Relaxed structures: amorphous Fe52B22Co18P8

A learned potential made each cell by melting and quenching, and DFT then relaxed it at 0 K.

A cell of the glass, with its volume free (22 B, 18 Co, 52 Fe and 8 P atoms), relaxed in r2SCAN:
100
Lattice="10.0831 0 0 0 10.0831 0 0 0 10.0831" pbc="T T T"
Fe 1.86 0.375 0.186
Co 8.657 2.41 0.192
Fe 7.005 8.865 0.161
Fe 1.014 5.077 0.313
B 8.693 7.088 0.266
Fe 2.243 7.243 0.371
Fe 4.146 9.387 0.475
P 4.288 3.507 0.583
Fe 6.477 3.642 0.618
B 9.963 0.943 0.686
Fe 10.03 8.797 0.764
Fe 7.007 5.978 1.037
Co 0.847 2.651 1.169
Co 4.53 5.661 1.169
Co 8.957 4.384 1.489
B 3.907 7.645 1.467
Fe 5.87 1.039 1.586
Fe 8.215 0.421 1.804
Fe 3.126 1.657 1.851
B 7.528 2.521 1.895
Fe 5.819 7.827 2.017
Fe 2.653 4.337 2.086
Co 8.251 7.874 2.07
Fe 2.211 8.887 2.138
Fe 0.503 6.513 2.41
Co 0.633 0.597 2.522
B 0.616 4.2 2.498
B 8.465 5.995 2.606
Co 4.946 3.491 2.728
B 9.521 9.037 2.946
Fe 4.595 9.549 2.922
Fe 3.025 6.604 3.039
Fe 9.272 2.537 3.059
B 1.469 2.637 3.141
Fe 7.171 4.188 3.254
P 5.159 5.61 3.271
P 4.694 1.564 3.654
Co 6.968 6.573 3.719
Fe 6.94 1.7 3.77
Fe 7.09 9.214 3.863
Fe 2.359 0.506 4.053
Fe 9.352 4.849 4.056
Fe 1.646 4.668 4.332
Fe 0.972 8.544 4.327
P 3.237 8.525 4.296
Fe 9.091 0.489 4.399
Co 3.087 2.788 4.421
Co 9.009 7.462 4.389
B 0.612 6.409 4.798
Fe 4.11 4.954 5.131
Fe 5.094 7.636 5.102
Fe 0.51 2.615 5.237
B 7.185 7.634 5.407
Fe 8.001 3.197 5.471
Fe 2.561 6.749 5.463
Fe 4.579 0.388 5.615
Fe 5.438 2.919 5.599
Fe 6.513 5.481 5.91
B 6.326 9.089 5.976
P 2.356 1.368 6.063
Fe 8.54 9.076 6.244
B 1.179 5.608 6.309
Fe 0.735 10.029 6.318
Co 6.895 0.895 6.41
Co 9.31 5.204 6.415
P 9.095 1.297 6.524
B 8.465 7.002 6.541
Co 0.338 7.513 6.485
Fe 2.772 8.81 6.502
B 2.853 5.202 6.859
Fe 3.207 3.14 7.028
B 4.653 4.715 7.15
B 6.768 2.732 7.307
B 7.63 4.415 7.329
Fe 4.35 6.764 7.269
Co 6.672 7.544 7.39
B 5.197 1.541 7.45
Fe 8.972 2.997 7.874
Fe 1.115 4.274 7.873
Fe 5.17 9.508 7.875
Fe 3.074 0.589 8.034
Fe 0.915 1.713 8.049
Fe 1.777 6.574 8.124
P 7.408 9.508 8.073
Co 5.136 3.25 8.462
Co 6.209 5.364 8.527
Co 8.899 7.823 8.477
Fe 0.997 8.914 8.483
P 3.29 8.336 8.667
B 7.187 3.544 8.835
Fe 9.252 0.299 8.99
Fe 3.493 5.101 9.021
Fe 6.87 1.376 9.087
Fe 8.788 5.149 9.211
B 7.28 6.87 9.268
Fe 2.431 2.875 9.534
B 0.19 3.37 9.465
Co 5.15 7.313 9.611
Fe 4.53 1.38 9.677
B 0.269 6.981 9.705

A cell of the glass, with its volume free (22 B, 18 Co, 52 Fe and 8 P atoms), relaxed in r2SCAN:
100
Lattice="10.0739 0 0 0 10.0739 0 0 0 10.0739" pbc="T T T"
P 4.934 5.843 0.215
Co 8.261 3.784 0.638
Fe 0.76 7.757 0.679
B 6.048 0.533 0.751
B 3.024 1.185 0.751
B 6.163 3.863 0.761
Fe 0.604 4.784 0.875
Co 2.72 5.913 1.026
Co 0.175 2.014 1.141
B 2.775 8.128 1.107
Fe 4.933 2.238 1.271
Fe 7.858 1.242 1.417
P 8.675 7.313 1.442
Fe 2.435 3.145 1.53
Fe 4.201 9.655 1.524
Fe 6.968 5.734 1.553
Fe 6.873 8.877 1.658
Co 9.43 9.55 1.832
Co 4.725 7.27 1.889
Co 4.683 4.687 2.124
Fe 1.713 9.925 2.086
B 3.412 1.427 2.449
B 8.818 2.964 2.419
Co 9.093 5.031 2.549
Co 6.758 3.309 2.638
B 0.49 3.361 2.654
Fe 5.85 0.897 2.951
Fe 0.328 7.559 3.077
Fe 1.812 4.936 3.187
Fe 2.773 7.831 3.165
Fe 9.802 1.438 3.502
B 7.769 1.766 3.511
P 5.884 6.411 3.469
Fe 7.917 7.233 3.555
Fe 4.225 3.087 3.732
Fe 5.505 8.583 3.78
B 0.124 9.483 3.783
Fe 7.976 9.767 3.778
Co 3.698 0.11 3.864
Fe 1.965 2.05 3.913
Fe 3.827 5.813 4.207
P 9.695 5.766 4.432
Fe 8.581 3.468 4.471
Fe 6.25 4.565 4.593
B 1.483 8.717 4.747
Fe 6.33 2.219 5.014
Co 1.469 6.609 5.122
Fe 2.413 4.011 5.346
B 2.493 0.1 5.412
Fe 9.413 8.159 5.356
B 0.265 2.486 5.513
Co 3.408 8.263 5.493
Fe 0.496 0.328 5.575
P 5.052 9.808 5.645
Fe 8.341 1.213 5.703
Co 4.094 1.736 5.664
Fe 7.889 6.046 5.658
Fe 5.574 6.879 5.838
Fe 7.111 8.936 5.811
Fe 9.604 4.416 6.242
Fe 3.183 6.001 6.522
Fe 2.051 1.822 6.601
Fe 5.002 3.974 6.58
B 1.032 3.449 6.941
B 1.296 5.238 6.926
Fe 7.508 3.329 6.98
B 6.594 5.357 7.045
Fe 1.396 8.406 7.045
Fe 6.004 1.046 7.276
Co 9.885 6.621 7.265
Fe 3.306 10.046 7.436
Fe 9.918 1.865 7.535
Fe 9.329 9.402 7.469
B 8.313 5.304 7.623
B 1.223 0.337 7.83
P 4.01 2.257 7.833
Fe 7.567 7.34 7.752
P 3.387 7.779 7.773
Fe 5.484 8.751 7.845
B 7.99 1.138 7.927
Co 2.667 4.055 7.881
B 7.367 9.579 7.876
Fe 4.972 6.089 8.071
Fe 0.019 4.25 8.645
B 0.102 7.954 8.784
Fe 1.701 6.317 8.865
Fe 6.831 4.848 9.067
Fe 1.957 2.011 9.245
Fe 6.524 2.324 9.327
Fe 4.526 0.721 9.391
P 8.877 2.245 9.399
Fe 4.283 3.771 9.639
Fe 8.984 6.167 9.608
Fe 0.084 0.204 9.665
Co 4.061 7.847 9.745
Co 8.439 8.689 9.718
Co 2.287 9.591 9.705
B 2.194 4.265 9.778
Co 6.488 7.341 9.852
B 5.605 9.122 10

A cell of the glass, with its volume free (22 B, 18 Co, 52 Fe and 8 P atoms), relaxed in r2SCAN:
100
Lattice="10.0625 0 0 0 10.0625 0 0 0 10.0625" pbc="T T T"
Fe 9.435 2.701 0.084
P 6.253 9.232 0.104
Fe 5.108 1.467 0.174
Co 7.658 7.423 0.252
Fe 3.217 5.36 0.351
B 1.305 6.513 0.398
Co 5.169 7.227 0.869
Fe 1.225 1.2 1.223
B 0.898 3.307 1.2
B 2.911 9.775 1.243
Fe 4.826 3.668 1.316
Fe 7.104 5.313 1.263
Co 10.037 7.73 1.286
P 8.787 1.125 1.496
Fe 2.814 7.703 1.451
Fe 9.565 4.931 1.579
B 1.303 9.18 1.686
Co 7.842 9.241 1.66
Co 3.535 1.555 2.003
Fe 7.572 3.033 1.962
Fe 5.027 9.545 2.017
B 8.369 6.825 2.075
Fe 1.595 5.864 2.417
Fe 2.356 3.629 2.484
Fe 4.154 5.577 2.638
P 5.609 2.063 2.652
B 4.492 7.595 2.683
B 9.88 6.588 2.926
Co 9.984 9.951 2.851
Fe 9.861 2.588 2.951
Fe 6.482 6.971 3.043
B 0.993 8 3.109
Fe 2.492 9.789 3.335
Fe 6.228 4.35 3.581
P 6.899 9.507 3.616
B 2.559 1.88 3.743
Co 8.823 8.085 3.68
Fe 8.414 5.456 3.767
B 8.275 3.464 4.012
Fe 2.867 7.474 3.971
Fe 4.08 3.279 4.172
Fe 4.442 0.891 4.316
Co 4.919 8.625 4.267
Fe 7.035 1.952 4.448
P 0.602 1.03 4.512
Co 2.487 5.227 4.581
Fe 1.358 3.272 4.864
Fe 0.478 6.569 4.891
B 6.851 5.917 4.959
Co 8.593 0.052 5.052
Fe 4.778 5.862 5.083
Co 1.063 8.925 5.127
Fe 7.057 7.87 5.332
B 3.212 9.161 5.365
P 9.543 4.578 5.542
Fe 6.244 0.116 5.733
B 9.188 8.237 5.718
Fe 2.49 1.281 5.84
Fe 9.315 2.375 5.788
Fe 7.219 4.118 5.943
Fe 2.666 7.05 6.327
B 4.263 0.242 6.372
Fe 5.19 2.382 6.379
Fe 3.24 4.022 6.512
Fe 8.484 6.386 6.614
Fe 4.905 8.171 6.559
B 6.233 6.117 6.651
Fe 0.161 0.194 6.846
B 5.354 4.447 6.773
Fe 7.385 1.841 7.121
Fe 1 5.343 7.082
Fe 7.876 9.133 7.297
Fe 0.307 7.846 7.42
Fe 2.677 9.279 7.409
Co 1.301 2.96 7.611
Fe 9.022 4.001 7.849
Fe 4.369 5.904 7.826
Fe 5.62 0.07 8.014
Fe 3.604 1.471 8.102
P 9.276 1.647 8.243
B 3.779 7.818 8.347
B 5.825 2.037 8.412
B 8.133 7.479 8.373
B 2.641 4.592 8.458
Fe 7.186 5.529 8.502
Co 4.599 3.651 8.646
Co 5.937 7.648 8.57
Co 2.142 6.726 8.667
Co 1.28 0.985 8.841
Fe 9.618 6.408 9.211
Fe 9.25 9.216 9.337
Co 7.516 0.956 9.585
Fe 6.896 3.386 9.62
Fe 0.926 4.598 9.642
Fe 1.561 8.85 9.651
Co 4.075 9.201 9.719
B 8.646 4.607 9.814
P 5.4 5.371 9.867
B 3 0.847 10.016
Fe 2.642 2.912 10.005

A cell of the glass, with its volume free (22 B, 18 Co, 52 Fe and 8 P atoms), relaxed in r2SCAN:
100
Lattice="10.0429 0 0 0 10.0429 0 0 0 10.0429" pbc="T T T"
B 1.277 9.227 0.009
Fe 8.471 2.594 0.06
B 7.32 8.094 0.075
B 8.837 4.854 0.19
Co 9.418 7.98 0.345
Co 5.481 9.301 0.35
Fe 6.771 4.253 0.675
Fe 5.796 6.919 1.01
Fe 6.424 1.735 1.072
Fe 0.631 5.79 1.137
Fe 2.665 3.329 1.184
P 4.515 4.848 1.156
B 1.309 7.751 1.199
Fe 3.013 8.98 1.188
Co 3.07 6.471 1.311
Fe 4.133 1.126 1.441
P 8.528 0.994 1.718
B 2.176 0.899 1.93
Fe 8.053 6.317 1.852
Fe 8.935 3.948 2.024
Fe 7.716 8.872 2.035
Fe 0.438 1.992 2.147
Fe 0.596 9.518 2.125
B 9.875 7.466 2.226
P 1.078 4.137 2.545
Co 5.035 3.153 2.562
Co 5.403 9.441 2.625
B 7.037 3.433 2.863
Fe 5.921 5.424 3.04
B 6.405 7.54 2.972
Fe 4.325 7.427 3.119
Fe 3.238 4.768 3.268
Fe 1.72 7.407 3.286
Fe 2.654 2.274 3.426
Fe 2.991 9.678 3.432
Fe 6.768 1.328 3.461
B 7.95 4.784 3.625
Co 9.811 5.854 3.577
Fe 9.015 0.123 3.762
B 9.629 8.057 3.819
P 4.601 1.263 3.915
Fe 8.711 2.615 4.192
B 3.103 6.378 4.324
P 1.002 1.177 4.402
Fe 7.439 6.667 4.628
Fe 0.988 3.662 4.7
Fe 6.475 9.031 4.703
Fe 6.448 3.952 4.923
Fe 1.125 9.054 5.066
B 9.979 7.027 5.232
Co 3.476 8.034 5.235
B 7.725 0.762 5.25
Fe 3.915 3.233 5.263
Co 4.573 5.646 5.359
Fe 8.889 4.728 5.534
Fe 1.688 5.796 5.577
Fe 3.108 0.598 5.651
Fe 8.853 8.704 5.761
Fe 5.682 1.465 5.921
B 5.464 7.402 6.032
Co 9.615 0.968 6.06
B 9.671 2.999 6.296
Co 7.721 2.539 6.441
Co 1.737 2.371 6.472
B 7.046 7.948 6.537
Fe 4.84 9.328 6.633
Fe 6.541 5.797 6.922
Co 8.791 6.483 6.882
B 2.693 8.899 6.854
Co 0.981 7.67 6.986
Co 7.312 0.02 7.071
P 5.458 3.699 7.081
Co 3.277 4.413 7.248
Fe 0.704 4.396 7.385
Fe 3.753 7.008 7.438
Fe 1.427 0.144 7.747
Fe 3.955 1.719 7.707
B 1.912 6.051 7.707
B 9.307 9.984 7.804
B 5.669 0.245 8.225
Fe 9.883 2.053 8.169
Fe 8.371 4.153 8.186
Fe 8.376 8.233 8.271
Co 5.972 7.995 8.35
Fe 6.569 2.217 8.492
P 2.195 2.957 8.626
B 0.266 8.679 8.663
Fe 3.631 9.577 8.753
Fe 5.229 5.394 8.893
Fe 10.039 6.134 8.859
Fe 7.556 6.196 9.315
Fe 1.958 7.523 9.251
Fe 2.547 5.118 9.421
Fe 7.488 0.134 9.553
B 5.039 1.097 9.576
Fe 4.496 3.108 9.683
P 4.152 7.525 9.674
Co 9.767 0.435 9.871
Co 0.496 3.716 9.921
Fe 2.006 1.199 9.998
